Relaxed surfaces of MgTi4N5 (Immm)

Miller indices refer to the conventional cell with roughly a = 3.0 Å, b = 4.2 Å, c = 15.1 Å. A slab's termination, or an adsorbate's site, needn't be the most stable one. Unless it was free, the lattice is the bulk crystal's, which may come from another functional.

A (107) slab (6 Mg, 30 N and 24 Ti atoms), relaxed in r2SCAN:
60
Lattice="4.2206 0 0 -2.1103 12.9151 0 0 0 24.8608" pbc="T T F"
N 2.11 7.207 7.294
Ti 0 7.279 7.422
N 0 9.123 7.672
Ti 2.11 9.183 7.9
Mg 0 11.258 8.019
N 2.11 11.219 8.075
N 2.11 0.444 8.425
Ti 0 0.363 8.569
N 0 2.456 8.75
Ti 2.11 2.448 8.938
N 2.11 4.487 9.082
Ti 0 4.429 9.225
Ti 2.11 6.493 9.276
N 0 6.571 9.253
Mg 0 8.783 9.848
N 2.11 8.778 9.767
N 0 10.888 10.22
Ti 2.11 10.912 10.167
N 0 0.027 10.521
Ti 0 12.896 10.544
Ti 0 2.064 10.899
N 2.11 2.121 10.889
N 0 4.183 11.169
Ti 2.11 4.244 11.28
Mg 0 6.316 11.499
N 2.11 6.295 11.483
N 0 8.4 11.891
Ti 2.11 8.353 11.882
N 2.11 10.463 12.248
Ti 0 10.49 12.32
Ti 2.11 12.58 12.541
N 0 12.606 12.613
N 0 1.754 12.97
Ti 2.11 1.801 12.979
Mg 0 3.838 13.362
N 2.11 3.859 13.377
Ti 2.11 5.91 13.581
N 0 5.972 13.691
N 2.11 8.033 13.972
Ti 0 8.09 13.962
N 0 10.127 14.339
Ti 2.11 10.174 14.316
N 2.11 12.181 14.641
Ti 0 12.157 14.693
Mg 0 1.371 15.013
N 2.11 1.376 15.094
N 0 3.583 15.608
Ti 2.11 3.662 15.584
Ti 0 5.726 15.636
N 2.11 5.667 15.779
Ti 2.11 7.706 15.923
N 0 7.698 16.111
Ti 0 9.791 16.292
N 2.11 9.71 16.435
Mg 2.11 11.811 16.842
N 0 11.85 16.786
Ti 2.11 0.971 16.961
N 0 1.031 17.189
Ti 0 2.875 17.439
N 2.11 2.947 17.567
